Relaxed structures from a DFT study of these cases:
- N on Si's site with added H near the interface of SiO2 on Si(001)
- N on Si's site near the interface of SiO2 on Si(001)

They can include metastable forms and reference structures, such as a clean host or a free molecule. Learned potentials proposed many of the starting structures, and made any amorphous part.

A periodic cell (H6NO86Si165, charge -1), relaxed in r2SCAN:
258
Lattice="12.1738 0 0 0 12.1738 0 -0.3008 0.1299 29.8115" pbc="T T T"
O 0.956 8.338 0.018
O 5.964 6.085 0.111
Si 9.349 11.277 0.102
O 3.806 1.403 0.217
Si 2.453 8.961 0.415
O 10.413 10.127 0.49
Si 2.254 0.941 0.552
Si 4.471 5.57 0.644
Si 7.107 10.58 0.636
Si 5.287 1.933 0.706
Si 7.451 6.629 0.691
Si 11.713 7.702 0.655
Si 11.9 3.93 0.754
Si 9.552 3.306 0.918
O 9.846 0.343 1
Si 2.314 10.996 1.694
Si 3.509 7.353 1.841
Si 6.105 0.09 1.94
Si 10.895 9.462 1.938
Si 1.105 2.448 1.967
Si 12.086 5.89 2.006
Si 7.196 8.603 1.951
Si 4.811 3.749 2.075
Si 8.401 4.982 2.061
Si 9.646 1.409 2.233
Si 0.506 10.433 3.186
Si 4.163 11.571 3.167
Si 2.911 3.151 3.33
Si 1.754 6.654 3.281
Si 5.316 8.016 3.264
Si 6.627 4.293 3.431
Si 10.236 5.567 3.417
Si 9.031 9.11 3.354
Si 7.792 0.698 3.457
Si 11.566 1.792 3.467
Si 3.53 1.231 4.585
Si 1.111 8.561 4.568
Si 10.86 3.687 4.724
Si 2.353 4.925 4.742
Si 5.975 6.182 4.675
Si 4.735 9.81 4.652
Si 8.427 10.974 4.705
Si 12.112 12.125 4.749
Si 7.186 2.49 4.814
Si 9.638 7.357 4.789
Si 1.765 0.623 6.049
Si 5.31 1.845 6.05
Si 11.511 7.979 6.05
Si 2.915 9.163 6.004
Si 6.573 10.371 6.042
Si 9.043 3.083 6.113
Si 0.514 4.311 6.075
Si 4.181 5.528 6.078
Si 7.785 6.741 6.092
Si 10.25 11.574 6.084
Si 9.661 1.25 7.445
Si 1.135 2.466 7.413
Si 4.743 3.671 7.434
Si 12.091 6.137 7.422
Si 3.543 7.355 7.414
Si 7.18 8.56 7.446
Si 10.868 9.766 7.448
Si 2.338 10.976 7.411
Si 5.957 12.2 7.404
Si 8.4 4.909 7.458
Si 7.793 0.649 8.75
Si 11.493 1.885 8.802
Si 2.932 3.07 8.822
Si 6.558 4.286 8.811
Si 10.261 5.513 8.775
Si 1.737 6.722 8.796
Si 5.359 7.938 8.81
Si 9.03 9.142 8.794
Si 0.518 10.396 8.797
Si 4.146 11.581 8.787
Si 7.195 2.456 10.145
Si 9.637 7.297 10.147
Si 1.1 8.547 10.137
Si 4.75 9.772 10.149
Si 8.412 11.005 10.102
Si -0.081 0.062 10.157
Si 3.527 1.218 10.182
Si 10.908 3.723 10.185
Si 2.339 4.9 10.189
Si 5.917 6.098 10.208
Si 5.37 1.851 11.514
Si 9.039 3.083 11.478
Si 7.809 6.659 11.498
Si 11.468 7.884 11.499
Si 2.929 9.13 11.493
Si 6.594 10.402 11.463
Si 10.23 11.642 11.456
Si 1.706 0.619 11.597
Si 0.551 4.36 11.607
Si 4.088 5.525 11.648
Si 7.194 8.539 12.745
Si 10.792 9.765 12.719
Si 9.667 1.289 12.851
Si 4.755 3.635 12.936
Si 8.431 4.841 12.908
Si 2.274 10.875 12.896
Si 6.009 12.211 12.868
Si 1.165 2.493 12.957
Si 0.121 6.242 13.005
Si 3.454 7.413 13.013
Si 10.372 5.493 14.098
Si 5.428 7.981 14.141
Si 8.966 9.19 14.077
Si 7.857 0.714 14.23
Si 0.376 10.136 14.179
Si 4.16 11.518 14.152
Si 11.478 1.862 14.261
Si 6.58 4.221 14.307
Si 2.979 3.064 14.4
Si 1.804 7.347 14.788
N 0.47 8.622 15.127
Si 9.666 7.344 15.32
Si 5.98 6.17 15.504
Si 4.884 9.767 15.542
Si 8.424 11.01 15.497
Si -0.118 12.082 15.461
Si 10.922 3.748 15.617
Si 3.569 1.027 15.672
Si 2.446 5.078 15.684
Si 7.173 2.393 15.79
Si 11.457 8.322 16.377
Si 2.917 8.921 16.511
Si 7.946 6.621 16.656
O 2.116 10.336 16.824
Si 6.482 10.924 16.812
Si 10.377 11.199 16.793
Si 1.811 11.942 16.758
Si 8.919 3.607 16.895
Si 0.745 4.078 16.947
Si 5.553 1.024 17.005
Si 4.348 5.504 17.057
O 10.959 9.685 17.125
O 8.298 5.104 17.171
O 1.101 2.611 17.594
O -0.115 7.376 17.567
H 4.892 4.265 17.692
O 7.868 7.667 17.912
O 3.097 8.281 18.04
H 10.139 11.888 18.089
O 6.898 10.185 18.238
O 1.545 0.206 18.329
O 0.618 4.981 18.299
O 9.356 3.24 18.438
Si 4.188 7.242 18.65
Si 11.942 6.27 18.737
Si 7.037 8.687 18.84
Si 1.609 1.737 18.86
O 10.42 5.742 18.977
O 5.547 8.084 18.987
Si 4.621 1.315 19.192
O 3.166 2.077 19.188
Si 9.77 4.359 19.549
O 4.401 11.996 19.848
O 0.446 6.823 20.077
O 0.702 1.913 20.197
O 5.548 2.187 20.209
O 3.733 6.739 20.153
O 7.848 8.811 20.241
O 10.888 3.619 20.433
O 8.495 4.777 20.429
H 2.152 11.043 20.597
O 6.128 5.791 20.767
O 10.512 1.005 20.994
O 7.925 1.438 21.02
Si 11.534 2.274 21.024
O 8.773 11.149 21.123
Si 3.482 11.406 21.069
H 2.409 8.33 21.226
Si 4.751 6.393 21.374
Si 6.525 2.078 21.488
Si 7.327 4.994 21.495
Si 8.119 9.728 21.545
Si 9.096 0.484 21.586
Si 0.563 7.163 21.637
O 4.165 10.092 21.725
O 1.746 8.228 21.913
O 6.792 3.568 22.055
O 11.321 7.791 22.075
O 3.363 0.379 22.213
O 5.106 7.723 22.219
O 4.093 5.239 22.288
O 6.7 9.91 22.292
O 0.808 5.813 22.519
O 11.809 2.66 22.583
O 9.132 9.057 22.598
Si 5.244 9.285 22.601
O 5.857 1.169 22.666
O 7.791 5.877 22.779
O 9.968 4.575 23.144
O 9.068 0.593 23.207
Si 4.328 1.18 23.224
O 3.842 2.716 23.21
Si 10.373 8.289 23.261
Si 3.899 4.277 23.564
Si 11.047 3.521 23.732
Si 8.984 5.655 23.849
Si 1.085 5.412 24.058
O 9.786 7.033 24.111
O 2.488 4.659 24.232
O 5.009 9.449 24.206
O 11.254 9.208 24.268
O 11.312 0.223 24.451
Si 9.878 0.959 24.547
O -0.042 4.365 24.58
O 4.247 0.476 24.691
O 10.186 2.538 24.683
O 5.066 4.524 24.669
O 1.08 6.745 24.962
O 1.702 11.996 24.98
O 4.795 7.068 25.135
O 8.431 5.106 25.261
Si 5.439 8.516 25.462
O 7.065 8.505 25.627
Si 0.223 12.172 25.615
Si 3.094 0.115 25.77
Si 4.96 5.63 25.848
O 9.071 0.489 25.853
Si 11.172 9.411 25.879
O 9.584 9.437 26.16
O -0.252 10.785 26.342
Si 1.117 7.403 26.436
O 2.269 8.542 26.471
O 0.315 1.342 26.559
Si 8.058 9.291 26.649
O 2.91 1.405 26.742
Si 7.772 5.104 26.731
O 6.305 5.778 26.719
O 11.873 8.165 26.659
O 3.326 11.019 26.739
O 3.709 5.232 26.77
O 7.457 10.792 26.794
O 4.82 8.98 26.891
O 7.465 3.593 27.2
Si 8.292 12.134 27.153
Si 3.322 9.488 27.255
Si 1.556 1.943 27.462
O 1.399 6.215 27.52
O 1.751 3.564 27.611
O 7.287 1.075 27.729
O 8.738 5.929 27.743
Si 2.485 5.02 27.793
O 8.128 8.512 28.063
O 9.321 11.754 28.345
Si 7.286 2.543 28.407
Si 8.72 7.182 28.806
O 2.997 9.381 28.839
O 1.262 1.23 28.889
O 5.888 2.612 29.241
H -0.174 4.298 29.155
H 6.011 10.493 29.209
O 3.142 5.194 29.267
O 10.249 7.458 29.336
O 8.555 2.822 29.361

A periodic cell (H6NO86Si165, net moment 1 μB), relaxed in r2SCAN:
258
Lattice="12.1738 0 0 0 12.1738 0 -0.3008 0.1299 29.8115" pbc="T T T"
O 0.954 8.332 0.012
O 5.957 6.078 0.106
Si 9.345 11.271 0.093
O 3.795 1.398 0.214
Si 2.45 8.955 0.407
Si 2.242 0.938 0.542
O 10.402 10.114 0.478
Si 4.465 5.564 0.638
Si 11.711 7.695 0.645
Si 7.101 10.575 0.622
Si 5.277 1.927 0.696
Si 11.892 3.924 0.744
Si 7.444 6.623 0.68
Si 9.544 3.297 0.906
O 9.848 0.327 1.004
Si 2.304 10.992 1.681
Si 3.501 7.347 1.833
Si 6.096 0.083 1.926
Si 7.185 8.597 1.936
Si 10.886 9.454 1.926
Si 1.094 2.443 1.96
Si 8.393 4.974 2.05
Si 12.079 5.883 1.998
Si 4.803 3.743 2.067
Si 9.638 1.402 2.225
Si 0.496 10.429 3.172
Si 4.153 11.566 3.151
Si 2.902 3.146 3.32
Si 1.746 6.648 3.271
Si 5.306 8.011 3.252
Si 9.019 9.1 3.338
Si 7.782 0.69 3.443
Si 6.619 4.286 3.42
Si 10.227 5.56 3.405
Si 11.556 1.789 3.46
Si 3.522 1.225 4.571
Si 1.1 8.556 4.554
Si 4.722 9.806 4.636
Si 10.848 3.682 4.716
Si 2.343 4.919 4.732
Si 5.964 6.176 4.659
Si 8.412 10.962 4.684
Si 12.101 12.119 4.736
Si 7.177 2.481 4.799
Si 9.625 7.35 4.775
Si 1.757 0.617 6.032
Si 5.304 1.835 6.037
Si 11.499 7.974 6.033
Si 2.903 9.159 5.989
Si 6.558 10.367 6.024
Si 9.028 3.075 6.102
Si 0.504 4.303 6.062
Si 4.173 5.521 6.064
Si 7.771 6.736 6.075
Si 10.233 11.56 6.059
Si 9.638 1.229 7.418
Si 1.125 2.457 7.397
Si 4.739 3.663 7.416
Si 8.377 4.903 7.442
Si 12.078 6.132 7.403
Si 3.534 7.351 7.397
Si 7.16 8.555 7.424
Si 10.854 9.761 7.431
Si 2.33 10.973 7.396
Si 5.947 12.192 7.394
Si 7.781 0.639 8.745
Si 10.244 5.505 8.749
Si 11.473 1.848 8.761
Si 2.932 3.056 8.8
Si 6.54 4.284 8.808
Si 1.726 6.716 8.772
Si 5.347 7.935 8.798
Si 9.006 9.147 8.767
Si 0.507 10.398 8.774
Si 4.135 11.577 8.776
Si -0.09 0.053 10.149
Si 7.178 2.451 10.136
Si 10.86 3.678 10.119
Si 9.593 7.291 10.107
Si 1.102 8.55 10.103
Si 4.747 9.769 10.137
Si 8.405 10.997 10.102
Si 3.522 1.213 10.175
Si 2.345 4.892 10.154
Si 5.892 6.101 10.207
Si 11.434 7.922 11.423
Si 5.357 1.855 11.514
Si 9.024 3.067 11.469
Si 0.54 4.248 11.492
Si 7.79 6.658 11.495
Si 2.916 9.145 11.476
Si 6.582 10.405 11.462
Si 10.229 11.628 11.458
Si 1.7 0.613 11.588
Si 4.059 5.531 11.658
Si -0.096 6.1 12.735
Si 7.173 8.538 12.743
Si 10.789 9.752 12.735
Si 9.658 1.278 12.847
Si 4.741 3.646 12.936
Si 8.401 4.826 12.894
Si 2.277 10.878 12.891
Si 6.006 12.22 12.868
Si 1.155 2.477 12.956
Si 3.402 7.439 13.012
Si 10.338 5.454 14.112
Si 5.404 7.987 14.149
Si 8.951 9.183 14.081
Si 7.855 0.712 14.238
Si 0.407 10.093 14.176
Si 4.152 11.553 14.154
Si 11.471 1.84 14.257
Si 6.563 4.223 14.316
Si 2.96 3.11 14.398
Si 2.022 7.52 15.027
N 0.533 8.554 15.122
Si 9.683 7.337 15.304
Si 5.979 6.182 15.515
Si 4.947 9.821 15.533
Si 8.45 11.013 15.51
Si -0.099 12.057 15.451
Si 10.92 3.721 15.626
Si 3.57 1.068 15.683
Si 2.406 5.125 15.727
Si 7.171 2.399 15.797
Si 11.492 8.275 16.369
Si 3.056 9.045 16.623
Si 7.963 6.633 16.654
O 2.14 10.38 16.849
Si 6.522 10.953 16.84
Si 10.412 11.171 16.794
Si 1.817 11.988 16.768
Si 8.914 3.611 16.907
Si 5.557 1.043 17.025
Si 0.72 4.085 16.977
Si 4.34 5.539 17.072
O 11.003 9.653 17.087
O 8.296 5.113 17.162
O 1.121 2.618 17.583
O -0.088 7.337 17.561
H 4.841 4.274 17.691
O 7.915 7.704 17.886
O 3.185 8.368 18.12
H 10.186 11.837 18.102
O 1.536 0.231 18.338
O 0.589 4.954 18.345
O 6.899 10.19 18.258
O 9.362 3.256 18.444
Si 4.229 7.259 18.698
Si 11.937 6.266 18.768
Si 1.613 1.761 18.874
Si 7.086 8.691 18.854
O 10.406 5.761 18.993
O 5.617 8.045 19.019
Si 4.621 1.325 19.216
O 3.171 2.095 19.192
Si 9.764 4.372 19.567
O 4.393 11.999 19.845
O 0.453 6.838 20.089
O 0.703 1.948 20.2
O 5.549 2.193 20.227
O 3.744 6.746 20.176
O 7.911 8.814 20.239
O 10.887 3.639 20.444
O 8.481 4.779 20.43
H 2.154 11.04 20.601
O 6.116 5.768 20.786
O 10.517 1.023 20.988
O 7.923 1.429 21.011
Si 11.533 2.293 21.037
O 8.801 11.152 21.126
Si 3.485 11.402 21.077
H 2.406 8.357 21.258
Si 4.754 6.386 21.407
Si 6.533 2.071 21.505
Si 7.325 4.987 21.515
Si 9.105 0.492 21.587
Si 8.145 9.735 21.553
Si 0.564 7.169 21.657
O 4.171 10.082 21.716
O 1.738 8.24 21.937
O 6.808 3.557 22.078
O 11.313 7.784 22.081
O 3.371 0.374 22.218
O 5.123 7.721 22.23
O 4.078 5.243 22.313
O 6.707 9.914 22.262
O 0.814 5.814 22.527
O 11.808 2.671 22.595
O 9.137 9.066 22.623
Si 5.258 9.288 22.6
O 5.864 1.156 22.674
O 7.79 5.884 22.784
O 9.959 4.574 23.147
O 9.071 0.61 23.204
Si 4.335 1.174 23.234
O 3.853 2.711 23.211
Si 10.377 8.287 23.278
Si 3.891 4.268 23.583
Si 11.04 3.527 23.745
Si 8.981 5.657 23.858
Si 1.082 5.411 24.07
O 9.786 7.031 24.123
O 2.473 4.635 24.245
O 5.028 9.458 24.202
O 11.269 9.203 24.276
O 11.309 0.222 24.45
Si 9.878 0.961 24.552
O -0.056 4.378 24.592
O 4.25 0.472 24.699
O 10.186 2.539 24.695
O 5.058 4.521 24.684
O 1.088 6.746 24.968
O 1.703 11.996 24.98
O 4.801 7.071 25.128
O 8.421 5.103 25.263
Si 5.446 8.517 25.459
O 7.072 8.499 25.623
Si 0.223 12.173 25.613
Si 3.092 0.114 25.776
O 9.063 0.486 25.849
Si 4.957 5.637 25.854
Si 11.177 9.413 25.886
O 9.588 9.44 26.158
O -0.25 10.789 26.347
Si 1.118 7.405 26.442
O 2.273 8.54 26.474
O 0.312 1.347 26.551
Si 8.062 9.288 26.645
O 2.908 1.406 26.745
Si 7.763 5.1 26.733
O 6.3 5.782 26.727
O 11.876 8.168 26.667
O 3.324 11.018 26.745
O 3.7 5.252 26.773
O 7.454 10.785 26.792
O 4.824 8.982 26.886
Si 8.284 12.131 27.147
O 7.452 3.589 27.196
Si 3.326 9.486 27.254
Si 1.55 1.947 27.456
O 1.39 6.217 27.529
O 1.746 3.567 27.605
O 7.273 1.068 27.723
O 8.736 5.918 27.745
Si 2.477 5.022 27.792
O 8.132 8.508 28.059
O 9.316 11.758 28.34
Si 7.274 2.535 28.399
Si 8.718 7.176 28.8
O 3.003 9.375 28.84
O 1.249 1.236 28.884
H -0.178 4.292 29.146
O 5.878 2.608 29.236
H 6.003 10.487 29.197
O 3.132 5.185 29.269
O 10.247 7.447 29.332
O 8.544 2.809 29.355

A periodic cell (H6NO86Si165, charge +1), relaxed in HSE06:
258
Lattice="12.1738 0 0 0 12.1738 0 -0.3008 0.1299 29.8115" pbc="T T T"
O 0.954 8.338 0.048
O 5.964 6.093 0.14
Si 9.356 11.285 0.116
O 3.805 1.387 0.262
Si 2.45 8.963 0.42
O 10.412 10.135 0.514
Si 2.25 0.939 0.568
Si 4.471 5.573 0.644
Si 7.115 10.582 0.648
Si 5.288 1.923 0.719
Si 7.451 6.634 0.7
Si 11.71 7.703 0.665
Si 11.893 3.928 0.776
Si 9.548 3.309 0.937
O 9.842 0.343 1.026
Si 2.309 10.994 1.704
Si 3.504 7.353 1.843
Si 10.892 9.462 1.948
Si 6.103 0.083 1.952
Si 1.098 2.446 1.982
Si 12.082 5.891 2.019
Si 7.191 8.607 1.959
Si 4.807 3.749 2.074
Si 8.398 4.987 2.073
Si 9.639 1.411 2.247
Si 0.503 10.433 3.19
Si 4.158 11.568 3.167
Si 2.909 3.153 3.33
Si 1.753 6.654 3.282
Si 5.309 8.017 3.261
Si 6.621 4.293 3.43
Si 10.232 5.569 3.421
Si 9.024 9.108 3.358
Si 7.786 0.694 3.464
Si 11.561 1.792 3.475
Si 3.527 1.232 4.577
Si 1.108 8.561 4.562
Si 4.728 9.809 4.647
Si 10.852 3.688 4.721
Si 2.349 4.925 4.739
Si 5.966 6.182 4.663
Si 8.418 10.969 4.702
Si 12.105 12.123 4.749
Si 7.179 2.488 4.809
Si 9.63 7.356 4.788
Si 1.762 0.624 6.036
Si 5.307 1.839 6.04
Si 11.505 7.983 6.036
Si 2.908 9.164 5.993
Si 6.562 10.372 6.033
Si 9.034 3.082 6.104
Si 0.508 4.307 6.061
Si 4.179 5.525 6.066
Si 7.773 6.741 6.077
Si 10.24 11.57 6.072
Si 9.64 1.243 7.426
Si 1.132 2.466 7.396
Si 4.745 3.667 7.414
Si 8.374 4.907 7.438
Si 12.083 6.138 7.393
Si 3.543 7.356 7.392
Si 7.161 8.555 7.426
Si 10.86 9.765 7.434
Si 2.336 10.98 7.393
Si 5.95 12.197 7.395
Si 7.783 0.644 8.743
Si 10.248 5.513 8.733
Si 11.487 1.853 8.763
Si 2.941 3.054 8.795
Si 6.543 4.287 8.807
Si 1.73 6.719 8.756
Si 5.349 7.938 8.796
Si 9.007 9.161 8.762
Si 0.511 10.41 8.768
Si 4.138 11.584 8.772
Si 7.174 2.452 10.128
Si 10.838 3.693 10.112
Si 2.368 4.905 10.13
Si 9.566 7.281 10.087
Si 1.124 8.558 10.079
Si 4.749 9.775 10.124
Si 8.403 11.003 10.098
Si -0.086 0.058 10.15
Si 3.525 1.214 10.172
Si 5.887 6.102 10.197
Si 11.429 7.981 11.379
Si 10.227 11.634 11.447
Si 5.358 1.856 11.507
Si 9.017 3.062 11.466
Si 0.59 4.201 11.468
Si 7.778 6.659 11.492
Si 2.923 9.152 11.466
Si 6.576 10.412 11.45
Si 1.706 0.608 11.583
Si 4.064 5.532 11.656
Si 11.781 5.996 12.503
Si 7.154 8.543 12.725
Si 10.772 9.767 12.741
Si 9.65 1.275 12.84
Si 4.736 3.643 12.925
Si 8.36 4.814 12.876
Si 2.275 10.872 12.882
Si 6.003 12.221 12.858
Si 1.16 2.453 12.972
Si 3.394 7.44 12.993
Si 10.286 5.424 14.143
Si 5.393 7.985 14.137
Si 8.929 9.188 14.062
Si 4.147 11.557 14.138
Si 7.846 0.713 14.228
Si 11.463 1.822 14.248
Si 0.413 10.071 14.165
Si 6.542 4.215 14.323
Si 2.967 3.109 14.398
Si 2.046 7.533 15.037
N 0.531 8.517 15.084
Si 9.668 7.35 15.281
Si -0.096 12.04 15.434
Si 5.969 6.186 15.503
Si 4.954 9.83 15.506
Si 8.452 11.017 15.493
Si 10.922 3.687 15.631
Si 3.574 1.064 15.672
Si 2.402 5.123 15.716
Si 7.158 2.388 15.792
Si 11.493 8.259 16.343
Si 7.956 6.637 16.636
Si 3.081 9.059 16.617
O 2.141 10.378 16.81
Si 6.527 10.953 16.818
Si 10.416 11.159 16.775
Si 1.82 11.987 16.75
Si 8.897 3.605 16.896
Si 5.55 1.03 17.023
Si 0.727 4.081 16.98
O 11.006 9.641 17.041
O 8.292 5.111 17.104
Si 4.332 5.546 17.056
O -0.111 7.32 17.537
O 1.13 2.619 17.583
H 4.825 4.271 17.655
O 7.929 7.707 17.86
O 3.209 8.376 18.102
H 10.192 11.812 18.088
O 6.898 10.178 18.222
O 1.533 0.226 18.311
O 0.593 4.966 18.325
O 9.322 3.258 18.431
Si 4.241 7.261 18.689
Si 11.92 6.261 18.758
Si 7.098 8.69 18.835
Si 1.614 1.747 18.87
O 10.399 5.734 18.966
O 5.638 8.028 18.983
Si 4.616 1.296 19.227
O 3.174 2.075 19.178
Si 9.755 4.357 19.561
O 4.373 11.979 19.852
O 0.419 6.842 20.075
O 0.699 1.923 20.187
O 5.565 2.154 20.215
O 3.763 6.743 20.159
O 7.921 8.828 20.213
O 10.885 3.603 20.403
O 8.491 4.779 20.437
H 2.139 11.044 20.629
O 6.137 5.784 20.787
O 10.517 1.005 20.991
O 7.928 1.415 21.037
Si 11.531 2.272 21.028
O 8.799 11.146 21.141
Si 3.474 11.396 21.102
H 2.406 8.36 21.256
Si 4.763 6.379 21.399
Si 6.533 2.056 21.508
Si 7.329 4.981 21.518
Si 8.138 9.727 21.547
Si 9.111 0.479 21.608
Si 0.54 7.202 21.64
O 4.159 10.078 21.738
O 1.682 8.31 21.88
O 6.797 3.55 22.05
O 11.289 7.799 22.069
O 3.377 0.375 22.231
O 5.095 7.713 22.233
O 6.693 9.891 22.235
O 4.09 5.219 22.278
O 0.827 5.862 22.513
O 11.806 2.675 22.573
O 9.113 9.05 22.62
Si 5.25 9.276 22.608
O 5.857 1.164 22.684
O 7.786 5.854 22.801
O 9.092 0.602 23.221
O 3.846 2.711 23.223
O 9.957 4.564 23.15
Si 4.332 1.178 23.251
Si 10.359 8.284 23.275
Si 3.894 4.273 23.568
Si 11.052 3.528 23.734
Si 8.983 5.642 23.868
Si 1.092 5.434 24.049
O 9.779 7.021 24.111
O 2.482 4.662 24.214
O 5.047 9.445 24.209
O 11.244 9.197 24.277
O 11.322 0.224 24.474
Si 9.895 0.965 24.568
O -0.039 4.39 24.555
O 4.247 0.481 24.715
O 10.213 2.54 24.693
O 5.06 4.54 24.662
O 1.101 6.752 24.966
O 1.709 12.001 25
O 4.803 7.077 25.163
O 8.445 5.098 25.283
Si 5.45 8.522 25.482
Si 0.232 12.166 25.636
O 7.071 8.513 25.66
Si 3.094 0.12 25.795
O 9.078 0.503 25.868
Si 4.961 5.63 25.854
Si 11.178 9.403 25.887
O 9.595 9.428 26.182
O -0.244 10.774 26.346
Si 1.129 7.402 26.441
O 2.275 8.542 26.493
O 0.321 1.328 26.588
Si 7.774 5.099 26.746
O 6.307 5.763 26.72
O 11.884 8.159 26.66
Si 8.071 9.297 26.67
O 2.913 1.406 26.769
O 3.714 5.215 26.772
O 7.48 10.798 26.816
O 3.321 11.025 26.762
O 4.819 8.998 26.899
O 7.469 3.594 27.225
Si 8.306 12.143 27.167
Si 3.321 9.494 27.268
Si 1.557 1.944 27.48
O 1.41 6.21 27.519
O 1.75 3.563 27.632
O 7.299 1.078 27.749
Si 2.491 5.016 27.794
O 8.729 5.929 27.763
O 8.139 8.519 28.086
Si 7.288 2.541 28.425
O 9.328 11.769 28.367
Si 8.721 7.184 28.814
O 1.265 1.242 28.914
O 2.995 9.387 28.855
H -0.179 4.291 29.18
H 6.01 10.492 29.23
O 5.892 2.595 29.264
O 3.15 5.203 29.268
O 8.545 2.832 29.391
O 10.244 7.449 29.363
